Relaxed surfaces of Fe3Ir13 (Amm2)

Miller indices refer to the conventional cell with roughly a = 7.7 Å, b = 7.7 Å, c = 7.7 Å. A slab's termination, or an adsorbate's site, needn't be the most stable one. Unless it was free, the lattice is the bulk crystal's, which may come from another functional.

A (111) slab with OH added as an adsorbate (Fe12HIr52O, net moment 0.2 μB), relaxed in RPBE with the first 32 atoms held:
66
Lattice="10.8686 0 0 5.3965 9.4555 0 0 0 21.0296" pbc="T T F"
Ir 2.764 0.021 5.988
Ir 5.471 0.006 5.986
Ir 8.196 0.041 6.005
Ir 10.862 0.025 5.996
Ir 1.382 2.422 5.997
Fe 4.092 2.38 5.976
Ir 6.823 2.387 5.985
Ir 9.523 2.362 5.995
Ir 5.462 4.749 5.988
Ir 8.169 4.734 5.986
Ir 10.894 4.769 6.005
Ir 13.561 4.753 5.996
Ir 4.08 7.149 5.997
Fe 6.79 7.108 5.976
Ir 9.521 7.115 5.985
Ir 12.221 7.09 5.995
Ir 2.736 1.608 8.15
Fe 8.17 1.625 8.137
Ir 4.07 3.947 8.148
Ir 5.434 6.335 8.15
Fe 10.869 6.353 8.137
Ir 6.768 8.675 8.148
Ir 5.473 1.591 8.169
Ir 10.868 1.584 8.159
Ir 6.81 3.945 8.159
Fe 12.246 3.931 8.167
Ir 9.543 3.98 8.173
Ir 8.171 6.318 8.169
Ir 13.566 6.311 8.159
Ir 9.508 8.672 8.159
Ir 12.241 8.708 8.173
Fe 14.944 8.659 8.167
Ir 8.127 3.117 10.327
Ir 12.192 5.503 10.338
Ir 10.825 7.845 10.333
Ir 1.347 0.776 10.42
Ir 4.062 0.79 10.401
Fe 6.778 0.77 10.391
Ir 9.502 0.774 10.357
Ir 5.43 3.145 10.374
Ir 2.726 3.153 10.377
Ir 10.864 3.164 10.363
Ir 4.046 5.505 10.395
Ir 6.787 5.527 10.389
Fe 9.477 5.495 10.394
Ir 5.429 7.884 10.406
Ir 8.126 7.88 10.385
Ir 13.565 7.895 10.352
Ir 5.468 0 12.538
Ir 6.79 2.32 12.542
Ir 9.482 2.373 12.548
Ir 12.212 2.413 12.545
Ir 8.149 4.728 12.541
Fe 13.524 4.756 12.544
Ir 9.507 7.026 12.535
Ir 14.849 7.045 12.538
Ir 12.174 7.107 12.547
Ir 2.783 0.064 12.594
Fe 10.78 0.067 12.611
Fe 4.1 2.347 12.561
Ir 5.38 4.72 12.564
Ir 10.83 4.718 12.563
Fe 6.787 6.996 12.641
Ir 13.53 9.446 12.564
O 6.638 8.609 13.934
H 6.747 8.679 14.897

A (111) slab with OH added as an adsorbate (Fe12HIr52O, net moment 0.4 μB), relaxed in RPBE with the first 32 atoms held:
66
Lattice="10.8686 0 0 5.3965 9.4555 0 0 0 21.0296" pbc="T T F"
Ir 2.764 0.021 5.988
Ir 5.471 0.006 5.986
Ir 8.196 0.041 6.005
Ir 10.862 0.025 5.996
Ir 1.382 2.422 5.997
Fe 4.092 2.38 5.976
Ir 6.823 2.387 5.985
Ir 9.523 2.362 5.995
Ir 5.462 4.749 5.988
Ir 8.169 4.734 5.986
Ir 10.894 4.769 6.005
Ir 13.561 4.753 5.996
Ir 4.08 7.149 5.997
Fe 6.79 7.108 5.976
Ir 9.521 7.115 5.985
Ir 12.221 7.09 5.995
Ir 2.736 1.608 8.15
Fe 8.17 1.625 8.137
Ir 4.07 3.947 8.148
Ir 5.434 6.335 8.15
Fe 10.869 6.353 8.137
Ir 6.768 8.675 8.148
Ir 5.473 1.591 8.169
Ir 10.868 1.584 8.159
Ir 6.81 3.945 8.159
Fe 12.246 3.931 8.167
Ir 9.543 3.98 8.173
Ir 8.171 6.318 8.169
Ir 13.566 6.311 8.159
Ir 9.508 8.672 8.159
Ir 12.241 8.708 8.173
Fe 14.944 8.659 8.167
Ir 8.134 3.128 10.331
Ir 12.19 5.504 10.333
Ir 10.831 7.853 10.34
Ir 1.347 0.778 10.418
Ir 4.098 0.805 10.372
Fe 6.789 0.771 10.39
Ir 9.505 0.776 10.361
Ir 2.73 3.158 10.377
Ir 5.435 3.159 10.365
Ir 10.869 3.17 10.361
Ir 4.04 5.517 10.417
Ir 6.79 5.535 10.394
Fe 9.482 5.502 10.401
Ir 5.424 7.883 10.387
Ir 8.127 7.888 10.389
Ir 13.573 7.89 10.372
Ir 5.465 0.011 12.54
Ir 8.12 0.019 12.549
Ir 6.79 2.332 12.543
Ir 9.489 2.387 12.548
Ir 8.164 4.738 12.544
Fe 13.533 4.766 12.542
Ir 9.502 7.048 12.55
Ir 12.184 7.107 12.54
Ir 2.759 0.06 12.555
Fe 10.862 0.106 12.62
Fe 4.106 2.346 12.563
Ir 12.217 2.384 12.552
Ir 5.372 4.674 12.555
Ir 10.839 4.726 12.568
Fe 6.851 7.044 12.624
Ir 14.867 7.06 12.586
O 5.496 7.925 13.949
H 5.379 7.82 14.908

A (111) slab with OH added as an adsorbate (Fe12HIr52O, net moment 0.1 μB), relaxed in RPBE with the first 32 atoms held:
66
Lattice="10.8686 0 0 5.3965 9.4555 0 0 0 21.0296" pbc="T T F"
Ir 2.764 0.021 5.988
Ir 5.471 0.006 5.986
Ir 8.196 0.041 6.005
Ir 10.862 0.025 5.996
Ir 1.382 2.422 5.997
Fe 4.092 2.38 5.976
Ir 6.823 2.387 5.985
Ir 9.523 2.362 5.995
Ir 5.462 4.749 5.988
Ir 8.169 4.734 5.986
Ir 10.894 4.769 6.005
Ir 13.561 4.753 5.996
Ir 4.08 7.149 5.997
Fe 6.79 7.108 5.976
Ir 9.521 7.115 5.985
Ir 12.221 7.09 5.995
Ir 2.736 1.608 8.15
Fe 8.17 1.625 8.137
Ir 4.07 3.947 8.148
Ir 5.434 6.335 8.15
Fe 10.869 6.353 8.137
Ir 6.768 8.675 8.148
Ir 5.473 1.591 8.169
Ir 10.868 1.584 8.159
Ir 6.81 3.945 8.159
Fe 12.246 3.931 8.167
Ir 9.543 3.98 8.173
Ir 8.171 6.318 8.169
Ir 13.566 6.311 8.159
Ir 9.508 8.672 8.159
Ir 12.241 8.708 8.173
Fe 14.944 8.659 8.167
Ir 9.501 0.775 10.342
Ir 8.132 3.121 10.331
Ir 12.187 5.508 10.327
Ir 10.824 7.847 10.331
Ir 1.351 0.78 10.403
Ir 4.091 0.805 10.393
Fe 6.782 0.766 10.389
Ir 2.734 3.156 10.397
Ir 5.433 3.151 10.379
Ir 10.869 3.168 10.355
Ir 4.048 5.504 10.414
Ir 6.755 5.516 10.419
Fe 9.471 5.499 10.392
Ir 5.424 7.882 10.385
Ir 8.125 7.874 10.383
Ir 13.565 7.895 10.36
Ir 5.456 0.005 12.536
Fe 10.834 0.03 12.547
Ir 6.838 2.29 12.516
Ir 12.192 2.347 12.547
Ir 9.498 2.377 12.548
Ir 8.171 4.723 12.538
Fe 13.475 4.795 12.489
Ir 9.485 7.049 12.544
Ir 12.176 7.104 12.546
Ir 2.695 0.006 12.567
Ir 5.417 4.73 12.607
Ir 10.838 4.725 12.563
Fe 6.783 7.056 12.568
Ir 14.897 7.112 12.55
Ir 13.542 9.435 12.562
Fe 4.086 2.324 12.711
O 4.516 3.615 14.226
H 3.826 4.075 14.738

A (110) slab with Fe8 beyond the crystal's formula (Fe20Ir52, net moment 22.1 μB), relaxed in r2SCAN:
72
Lattice="7.6789 0 0 0 10.7647 0 0 0 25.1317" pbc="T T F"
Ir 1.883 3.993 7.346
Fe 5.75 6.835 7.346
Fe 1.933 9.462 7.321
Ir 1.873 1.325 7.368
Fe 5.716 1.255 7.385
Fe 5.733 4.038 7.381
Fe 1.911 6.624 7.363
Ir 5.783 9.458 7.465
Ir 3.824 2.682 8.446
Ir 7.611 2.656 8.418
Ir 7.646 5.378 8.432
Ir 0.034 8.101 8.417
Ir 3.796 8.072 8.445
Ir 3.847 5.347 8.46
Ir 3.799 10.756 8.481
Fe 0.038 0.006 8.593
Ir 5.763 1.33 9.885
Ir 5.744 4.018 9.877
Fe 1.882 4.052 9.884
Ir 1.908 6.717 9.856
Ir 5.743 6.693 9.874
Ir 1.885 9.428 9.87
Ir 1.936 1.381 9.985
Fe 5.723 9.371 9.954
Fe 3.869 2.67 11.229
Ir 7.646 2.658 11.234
Ir 3.825 5.341 11.21
Ir 7.651 5.364 11.23
Ir 3.832 8.043 11.202
Ir 7.677 8.037 11.206
Ir 3.819 10.744 11.245
Ir 7.659 10.727 11.231
Ir 1.927 3.965 12.535
Fe 1.876 1.286 12.591
Ir 5.733 1.312 12.579
Ir 5.758 4.016 12.586
Ir 1.892 6.672 12.554
Fe 5.724 6.684 12.567
Ir 1.899 9.377 12.588
Ir 5.738 9.365 12.558
Ir 3.809 2.62 13.894
Ir 7.656 2.649 13.924
Fe 0.043 5.307 13.903
Ir 3.808 5.314 13.903
Ir 3.817 8.015 13.903
Ir 7.661 7.993 13.887
Ir 3.838 10.717 13.922
Ir 7.669 10.707 13.939
Ir 1.904 1.301 15.244
Fe 5.713 3.953 15.23
Ir 5.774 6.611 15.151
Ir 1.922 6.663 15.249
Fe 1.882 9.38 15.179
Ir 5.747 1.271 15.265
Ir 1.889 3.978 15.251
Ir 5.719 9.325 15.267
Fe 3.871 7.965 16.542
Ir 7.644 7.99 16.636
Ir 0.014 2.623 16.686
Ir 3.807 2.602 16.714
Ir 3.772 5.333 16.726
Ir 7.676 5.297 16.702
Ir 3.875 10.656 16.7
Ir 7.617 10.687 16.695
Fe 1.911 1.133 17.749
Fe 1.875 6.724 17.738
Ir 1.953 9.273 17.676
Fe 5.742 1.373 17.774
Fe 1.913 3.959 17.76
Ir 5.728 3.989 17.776
Ir 5.719 6.651 17.761
Fe 5.781 9.259 17.8

A (110) slab with Fe2Ir14 beyond the crystal's formula (Fe11Ir53, net moment 4.5 μB), relaxed in r2SCAN:
64
Lattice="7.6789 0 0 0 10.7647 0 0 0 25.1158" pbc="T T F"
Ir 7.675 0.094 7.332
Ir 7.663 2.746 7.337
Ir 7.659 8.125 7.33
Ir 7.618 5.473 7.382
Fe 1.896 1.42 8.557
Ir 5.758 1.419 8.564
Ir 1.858 4.118 8.564
Ir 5.793 4.124 8.629
Ir 1.839 6.786 8.569
Fe 5.736 6.815 8.555
Ir 1.892 9.482 8.59
Ir 5.773 9.502 8.552
Ir 3.834 0.043 9.802
Ir 3.812 2.749 9.794
Ir 3.811 5.44 9.82
Ir 3.834 8.131 9.759
Ir 0.03 0.053 9.887
Ir 7.661 2.762 9.89
Fe 0.028 5.445 9.905
Ir 7.662 8.101 9.878
Ir 1.888 1.376 11.22
Ir 5.746 1.388 11.242
Ir 1.907 4.091 11.213
Fe 5.707 4.066 11.248
Ir 5.768 6.749 11.198
Ir 5.711 9.44 11.231
Fe 1.897 9.47 11.224
Ir 1.94 6.811 11.268
Ir 3.818 0.018 12.545
Ir 7.662 0.03 12.557
Ir 0.004 2.721 12.558
Ir 3.844 2.721 12.558
Ir 3.818 5.425 12.571
Ir 7.662 5.412 12.559
Fe 3.862 8.104 12.558
Ir 7.638 8.104 12.558
Ir 1.94 9.396 13.848
Ir 1.907 1.352 13.903
Fe 5.707 1.377 13.868
Ir 1.888 4.067 13.896
Ir 5.746 4.054 13.874
Fe 1.897 6.737 13.892
Ir 5.711 6.768 13.885
Ir 5.768 9.458 13.917
Ir 7.661 2.681 15.226
Ir 0.03 5.39 15.229
Ir 7.662 8.107 15.238
Fe 0.028 10.762 15.211
Ir 3.811 0.002 15.296
Ir 3.812 2.694 15.322
Ir 3.834 5.4 15.313
Ir 3.834 8.077 15.356
Ir 5.793 1.319 16.487
Ir 1.892 6.726 16.525
Ir 1.839 9.422 16.547
Ir 1.858 1.325 16.552
Fe 1.896 4.023 16.559
Ir 5.758 4.024 16.552
Ir 5.773 6.706 16.564
Fe 5.736 9.393 16.561
Ir 7.618 10.734 17.734
Ir 7.663 2.697 17.779
Ir 7.675 5.349 17.783
Ir 7.659 8.082 17.786

A (110) slab with Fe17Ir7 beyond the crystal's formula (Fe26Ir46, net moment 44.4 μB), relaxed in r2SCAN:
72
Lattice="7.6789 0 0 0 10.7647 0 0 0 25.1317" pbc="T T F"
Fe 5.753 6.713 7.34
Fe 5.739 1.319 7.425
Fe 1.896 1.352 7.439
Fe 5.716 4.01 7.378
Fe 1.919 4.068 7.362
Fe 1.905 6.729 7.399
Fe 1.907 9.41 7.377
Fe 5.745 9.433 7.492
Ir 7.67 2.672 8.429
Ir 7.678 5.348 8.413
Ir 3.816 5.356 8.436
Ir 3.835 8.082 8.446
Ir 7.657 8.115 8.435
Ir 3.794 0.006 8.461
Ir 3.791 2.71 8.482
Fe 0.01 0 8.616
Ir 1.909 1.35 9.936
Ir 5.756 1.319 9.885
Fe 1.891 4.026 9.945
Ir 5.753 4.032 9.867
Ir 1.901 6.704 9.86
Ir 5.748 6.715 9.854
Ir 1.888 9.431 9.86
Fe 5.718 9.39 9.929
Fe 3.875 2.663 11.233
Ir 7.658 2.655 11.232
Ir 3.83 5.339 11.209
Ir 7.648 5.36 11.227
Ir 3.845 8.045 11.196
Ir 7.667 8.032 11.21
Ir 7.656 10.726 11.225
Ir 3.817 10.751 11.229
Ir 1.933 3.956 12.531
Fe 5.724 6.691 12.542
Fe 1.879 1.279 12.597
Ir 5.732 1.309 12.577
Ir 5.757 4.015 12.572
Ir 1.895 6.671 12.557
Ir 1.903 9.379 12.578
Ir 5.742 9.362 12.561
Ir 3.817 2.626 13.904
Ir 7.655 2.649 13.929
Fe 0.036 5.313 13.907
Ir 3.829 5.322 13.911
Ir 3.829 8.01 13.895
Ir 7.652 7.984 13.897
Ir 3.825 10.719 13.91
Ir 7.67 10.704 13.93
Ir 1.909 1.274 15.247
Fe 5.722 3.962 15.246
Ir 5.758 6.631 15.231
Ir 1.928 6.682 15.25
Fe 1.87 9.362 15.158
Ir 5.733 1.276 15.27
Ir 1.907 3.958 15.262
Ir 5.735 9.322 15.262
Fe 3.823 7.973 16.53
Ir 0.005 2.632 16.671
Ir 3.828 2.59 16.728
Ir 3.832 5.329 16.696
Ir 7.673 5.282 16.654
Ir 7.677 7.995 16.664
Ir 3.782 10.568 16.665
Ir 7.662 10.686 16.669
Fe 5.728 1.241 17.74
Fe 5.749 3.968 17.671
Fe 1.922 6.681 17.697
Fe 5.757 9.281 17.747
Fe 1.911 1.212 17.764
Fe 1.928 3.97 17.761
Fe 5.77 6.643 17.756
Fe 1.834 9.422 17.778

A (110) slab with Fe5Ir11 beyond the crystal's formula (Fe14Ir50, net moment 7 μB), relaxed in r2SCAN:
64
Lattice="7.6789 0 0 0 10.7647 0 0 0 25.1317" pbc="T T F"
Ir 5.729 6.804 7.34
Fe 5.761 1.285 7.375
Fe 5.741 4.173 7.369
Ir 5.72 9.426 7.375
Ir 3.925 2.691 8.544
Ir 7.617 0.028 8.637
Ir 3.902 0.062 8.568
Ir 7.586 2.663 8.559
Ir 3.841 5.432 8.57
Ir 7.629 5.42 8.581
Fe 3.865 8.127 8.581
Ir 7.627 8.087 8.586
Ir 1.901 1.366 9.73
Ir 1.904 4.043 9.742
Fe 1.885 6.708 9.814
Ir 1.931 9.405 9.768
Fe 5.73 1.376 9.941
Ir 5.74 4.023 9.882
Ir 5.734 6.762 9.895
Ir 5.77 9.478 9.969
Ir 7.663 2.681 11.225
Ir 0.043 5.366 11.233
Ir 3.815 5.374 11.235
Ir 3.8 8.06 11.211
Ir 3.806 10.758 11.239
Fe 0.042 0.003 11.254
Ir 3.793 2.705 11.254
Ir 7.673 8.075 11.259
Fe 1.876 4.029 12.529
Ir 1.893 9.416 12.536
Ir 1.914 1.349 12.555
Ir 5.753 1.312 12.575
Ir 5.732 4.009 12.592
Ir 1.904 6.715 12.582
Ir 5.743 6.713 12.552
Fe 5.715 9.394 12.607
Fe 3.893 2.66 13.877
Ir 7.647 2.672 13.881
Ir 3.833 5.347 13.877
Ir 7.637 5.367 13.924
Ir 3.882 8.058 13.903
Ir 7.653 8.052 13.899
Ir 3.827 10.745 13.897
Ir 7.636 10.724 13.878
Fe 1.896 1.278 15.163
Ir 1.923 3.947 15.163
Ir 1.889 6.663 15.239
Ir 1.9 9.401 15.246
Fe 5.73 6.724 15.322
Ir 5.737 1.299 15.395
Ir 5.768 4.015 15.361
Ir 5.746 9.388 15.385
Ir 3.76 2.624 16.493
Ir 0.066 2.591 16.563
Fe 0.011 5.285 16.572
Ir 3.774 5.328 16.553
Ir 0.007 8 16.564
Ir 3.785 8.006 16.553
Ir 0.085 10.742 16.584
Ir 3.739 10.757 16.569
Fe 1.913 1.365 17.775
Ir 1.884 4.006 17.758
Ir 1.882 6.624 17.789
Fe 1.913 9.28 17.762

A (110) slab with Fe18Ir6 beyond the crystal's formula (Fe27Ir45, net moment 55.8 μB), relaxed in r2SCAN:
72
Lattice="7.6789 0 0 0 10.7647 0 0 0 25.1158" pbc="T T F"
Fe 7.636 0.009 7.323
Fe 3.844 8.148 7.303
Fe 3.8 2.718 7.362
Fe 7.674 2.725 7.382
Fe 0.02 5.463 7.405
Fe 3.823 5.469 7.412
Fe 7.671 8.155 7.372
Fe 3.824 10.745 7.374
Ir 1.892 1.298 8.387
Ir 5.732 1.414 8.407
Ir 1.918 4.107 8.387
Ir 1.966 6.902 8.441
Ir 5.738 9.44 8.396
Ir 5.759 6.734 8.455
Fe 5.737 4.071 8.576
Fe 1.869 9.459 8.651
Ir 3.833 2.718 9.838
Ir 3.814 0.015 9.856
Ir 7.645 0.04 9.864
Ir 7.663 2.701 9.858
Ir 3.81 5.426 9.883
Ir 7.672 5.418 9.873
Fe 3.89 8.099 9.947
Ir 7.662 8.112 9.882
Ir 1.896 1.353 11.186
Fe 5.718 1.374 11.18
Ir 5.746 4.038 11.195
Ir 1.898 4.052 11.192
Fe 1.878 6.729 11.241
Ir 5.732 6.751 11.198
Ir 1.917 9.409 11.213
Ir 5.762 9.464 11.221
Ir 7.656 2.673 12.544
Ir 3.814 8.065 12.544
Fe 0.019 0 12.558
Ir 3.813 0 12.558
Ir 3.814 2.699 12.572
Ir 3.817 5.382 12.558
Ir 7.678 5.382 12.558
Ir 7.656 8.092 12.571
Ir 5.762 1.3 13.895
Ir 1.917 1.356 13.903
Fe 1.878 4.035 13.875
Ir 5.732 4.014 13.918
Ir 1.898 6.713 13.923
Ir 5.746 6.727 13.921
Ir 1.896 9.412 13.93
Fe 5.718 9.39 13.936
Fe 3.89 2.666 15.169
Ir 7.662 2.653 15.234
Ir 3.81 5.339 15.233
Ir 7.672 5.347 15.243
Ir 3.833 8.047 15.278
Ir 7.663 8.064 15.257
Ir 3.814 10.749 15.26
Ir 7.645 10.725 15.252
Fe 1.869 1.306 16.465
Fe 5.737 6.694 16.54
Ir 5.738 1.324 16.719
Ir 1.966 3.863 16.675
Ir 5.759 4.031 16.661
Ir 1.918 6.657 16.729
Ir 5.732 9.351 16.709
Ir 1.892 9.467 16.729
Fe 3.824 0.02 17.742
Fe 7.671 2.609 17.744
Fe 0.02 5.302 17.711
Fe 3.823 5.296 17.704
Fe 7.674 8.04 17.734
Fe 3.844 2.616 17.813
Fe 3.8 8.046 17.754
Fe 7.636 10.756 17.793

A (110) slab with Fe7Ir9 beyond the crystal's formula (Fe16Ir48, net moment 14.6 μB), relaxed in r2SCAN:
64
Lattice="7.6789 0 0 0 10.7647 0 0 0 25.1317" pbc="T T F"
Ir 5.761 1.375 7.396
Fe 5.741 3.974 7.361
Fe 5.787 6.763 7.371
Fe 5.817 9.563 7.364
Ir 7.602 5.403 8.547
Ir 3.88 0.02 8.565
Ir 7.64 0.039 8.643
Ir 3.878 2.687 8.556
Ir 7.644 2.676 8.581
Ir 3.867 5.443 8.556
Fe 3.851 8.13 8.632
Ir 7.6 8.107 8.577
Ir 1.91 4.049 9.745
Ir 1.911 1.371 9.794
Fe 1.854 6.704 9.837
Ir 1.925 9.417 9.767
Fe 5.72 1.376 9.926
Ir 5.743 4.044 9.885
Ir 5.732 6.766 9.859
Ir 5.756 9.45 9.92
Ir 7.676 2.683 11.233
Ir 0.005 5.376 11.222
Ir 3.837 5.379 11.232
Ir 3.806 8.062 11.216
Ir 3.813 10.753 11.238
Ir 3.788 2.711 11.254
Ir 7.64 8.081 11.262
Fe 0.03 10.751 11.253
Fe 1.873 4.043 12.513
Ir 1.899 6.704 12.52
Ir 1.893 9.411 12.528
Ir 1.911 1.347 12.572
Ir 5.752 1.315 12.556
Ir 5.727 4.013 12.602
Ir 5.736 6.72 12.602
Fe 5.711 9.378 12.643
Fe 3.872 2.663 13.884
Ir 7.65 2.672 13.895
Ir 3.804 5.336 13.874
Ir 7.65 5.364 13.919
Ir 3.847 8.04 13.912
Ir 7.671 8.042 13.904
Ir 3.831 10.741 13.897
Ir 7.634 10.717 13.874
Fe 1.886 1.274 15.207
Ir 1.905 3.984 15.212
Ir 1.905 9.378 15.249
Ir 5.743 1.293 15.327
Ir 1.882 6.651 15.282
Fe 5.709 6.73 15.299
Ir 5.766 4.006 15.364
Ir 5.743 9.385 15.373
Ir 3.807 2.631 16.495
Fe 0.004 5.296 16.532
Ir 3.804 10.752 16.546
Ir 0.019 2.622 16.561
Ir 3.764 5.327 16.554
Ir 0.023 8 16.583
Ir 3.779 8.01 16.586
Ir 0.029 10.731 16.573
Ir 1.914 1.288 17.742
Fe 1.95 3.871 17.723
Fe 1.909 6.687 17.755
Fe 1.905 9.455 17.761

A (110) slab with FeIr beyond the crystal's formula (Fe13Ir53, net moment 2.9 μB), relaxed in r2SCAN:
66
Lattice="7.6789 0 0 0 10.7647 0 0 0 25.1158" pbc="T T F"
Ir 7.67 0.081 7.326
Ir 7.674 2.73 7.311
Ir 7.66 8.115 7.329
Fe 3.846 2.851 7.432
Ir 7.637 5.472 7.379
Fe 1.909 1.407 8.508
Ir 5.732 1.414 8.478
Ir 1.893 4.1 8.484
Fe 5.741 6.81 8.549
Ir 5.782 4.152 8.573
Ir 1.842 6.775 8.573
Ir 1.882 9.476 8.588
Ir 5.773 9.503 8.552
Ir 3.82 0.022 9.811
Ir 3.82 5.445 9.839
Ir 3.835 8.123 9.758
Ir 0.022 0.049 9.901
Ir 3.811 2.73 9.86
Ir 7.649 2.773 9.885
Fe 0.028 5.453 9.908
Ir 7.664 8.099 9.882
Ir 1.879 1.383 11.214
Ir 5.752 1.385 11.218
Ir 1.898 4.094 11.202
Fe 5.713 4.068 11.246
Ir 5.771 6.748 11.199
Ir 5.716 9.444 11.226
Fe 1.904 9.47 11.222
Ir 1.944 6.812 11.264
Ir 3.815 0.022 12.547
Ir 7.661 0.029 12.556
Ir 3.85 2.721 12.558
Ir 7.677 2.721 12.558
Ir 3.815 5.421 12.569
Ir 7.661 5.413 12.56
Fe 3.869 8.104 12.558
Ir 7.632 8.104 12.558
Ir 1.898 1.349 13.914
Fe 5.713 1.375 13.87
Ir 1.879 4.06 13.902
Ir 5.752 4.058 13.898
Fe 1.904 6.737 13.894
Ir 5.716 6.763 13.89
Ir 1.944 9.396 13.852
Ir 5.771 9.459 13.917
Ir 7.649 2.67 15.231
Ir 0.022 5.394 15.215
Ir 7.664 8.109 15.234
Fe 0.028 10.755 15.208
Ir 3.811 2.713 15.256
Ir 3.82 5.421 15.305
Ir 3.82 10.762 15.277
Ir 3.835 8.084 15.358
Ir 5.782 1.291 16.543
Ir 1.882 6.731 16.528
Ir 1.842 9.432 16.543
Ir 1.893 1.343 16.632
Fe 1.909 4.036 16.608
Ir 5.732 4.029 16.638
Ir 5.773 6.704 16.564
Fe 5.741 9.397 16.567
Fe 3.846 2.592 17.684
Ir 7.637 10.736 17.737
Ir 7.674 2.713 17.804
Ir 7.67 5.362 17.79
Ir 7.66 8.093 17.787

A (110) slab with FeIr15 beyond the crystal's formula (Fe10Ir54), relaxed in r2SCAN:
64
Lattice="7.6789 0 0 0 10.7647 0 0 0 25.1317" pbc="T T F"
Ir 5.741 1.365 7.344
Ir 5.737 4.058 7.339
Ir 5.744 6.76 7.328
Ir 5.728 9.432 7.359
Ir 3.886 2.701 8.548
Ir 7.618 0.03 8.626
Ir 3.889 0.055 8.57
Ir 7.619 2.682 8.562
Ir 3.827 5.442 8.569
Ir 7.647 5.44 8.572
Fe 3.872 8.127 8.555
Ir 7.61 8.087 8.585
Ir 1.933 9.418 9.739
Ir 1.902 1.37 9.757
Ir 1.907 4.047 9.76
Fe 1.892 6.709 9.813
Fe 5.734 1.378 9.923
Ir 5.743 4.024 9.919
Ir 5.731 6.772 9.9
Ir 5.768 9.481 9.964
Ir 7.67 2.677 11.231
Ir 0.03 5.368 11.232
Ir 3.831 5.381 11.236
Ir 3.803 8.061 11.208
Fe 0.044 10.755 11.246
Ir 3.802 10.752 11.239
Ir 3.785 2.705 11.253
Ir 7.672 8.077 11.252
Ir 1.903 1.35 12.549
Fe 1.873 4.028 12.531
Ir 5.742 1.311 12.582
Ir 5.732 4.011 12.579
Ir 1.906 6.696 12.57
Ir 5.745 6.729 12.562
Ir 1.893 9.415 12.553
Fe 5.712 9.398 12.601
Fe 3.883 2.67 13.886
Ir 7.641 2.674 13.893
Ir 3.832 5.348 13.879
Ir 7.643 5.365 13.924
Ir 7.671 8.044 13.895
Ir 3.87 8.058 13.9
Ir 3.83 10.749 13.901
Ir 7.624 10.721 13.878
Fe 1.894 1.283 15.209
Ir 1.928 3.945 15.167
Ir 1.891 6.654 15.232
Ir 1.904 9.401 15.213
Fe 5.731 6.716 15.319
Ir 5.741 1.291 15.374
Ir 5.773 4.008 15.393
Ir 5.746 9.379 15.371
Ir 3.779 2.63 16.505
Ir 3.771 5.339 16.546
Ir 0.049 2.606 16.561
Fe 0.033 5.298 16.577
Ir 3.807 7.986 16.559
Ir 7.666 7.984 16.562
Ir 0.046 10.725 16.584
Ir 3.78 10.743 16.57
Ir 1.902 1.295 17.788
Ir 1.888 3.994 17.773
Ir 1.904 6.666 17.804
Ir 1.898 9.367 17.793

A (110) slab with Fe2Ir2 beyond the crystal's formula (Fe14Ir54), relaxed in r2SCAN:
68
Lattice="7.6789 0 0 0 10.7647 0 0 0 25.1317" pbc="T T F"
Ir 5.694 6.805 7.297
Ir 5.732 9.442 7.338
Ir 5.727 1.342 7.366
Fe 5.741 4.069 7.35
Ir 2.017 6.818 7.445
Fe 1.869 9.447 7.422
Ir 3.818 0.023 8.47
Ir 7.638 0.052 8.549
Ir 3.826 5.4 8.519
Ir 7.651 5.416 8.508
Ir 7.67 8.089 8.456
Ir 3.886 2.678 8.577
Ir 7.617 2.663 8.593
Fe 3.883 8.115 8.561
Ir 1.894 1.364 9.793
Ir 1.898 3.999 9.771
Fe 5.725 1.394 9.93
Ir 5.753 4.035 9.862
Fe 1.884 6.702 9.922
Ir 5.729 6.742 9.875
Ir 1.917 9.441 9.882
Ir 5.761 9.483 9.957
Fe 0.028 -0.001 11.238
Ir 7.675 2.678 11.24
Ir 0.01 5.375 11.21
Ir 3.823 5.368 11.234
Ir 3.831 8.067 11.221
Ir 7.649 8.082 11.229
Ir 3.808 10.761 11.235
Ir 3.799 2.705 11.261
Fe 1.887 4.046 12.524
Ir 1.919 1.343 12.559
Ir 5.759 1.318 12.573
Ir 5.73 4.012 12.574
Ir 1.899 6.712 12.579
Ir 5.739 6.714 12.553
Ir 1.891 9.414 12.558
Fe 5.726 9.38 12.608
Fe 3.867 2.662 13.894
Ir 7.647 2.665 13.897
Ir 3.809 5.343 13.902
Ir 7.67 5.359 13.91
Ir 3.849 8.05 13.922
Ir 7.663 8.058 13.897
Ir 3.835 10.747 13.892
Ir 7.638 10.72 13.871
Fe 1.886 1.266 15.202
Ir 1.922 3.943 15.175
Ir 5.756 3.984 15.249
Fe 5.723 6.724 15.21
Ir 5.734 1.297 15.339
Ir 1.889 6.684 15.256
Ir 1.913 9.39 15.27
Ir 5.737 9.426 15.361
Ir 3.777 10.763 16.539
Ir 3.798 2.609 16.583
Fe 0.043 5.311 16.571
Ir 3.812 8.009 16.623
Ir 7.666 8.026 16.613
Ir 0.047 10.748 16.555
Ir 7.658 2.638 16.662
Ir 3.831 5.336 16.675
Fe 5.708 3.978 17.71
Ir 5.856 6.608 17.686
Ir 1.887 1.319 17.766
Ir 1.893 3.984 17.793
Ir 1.854 6.621 17.835
Fe 1.902 9.356 17.782
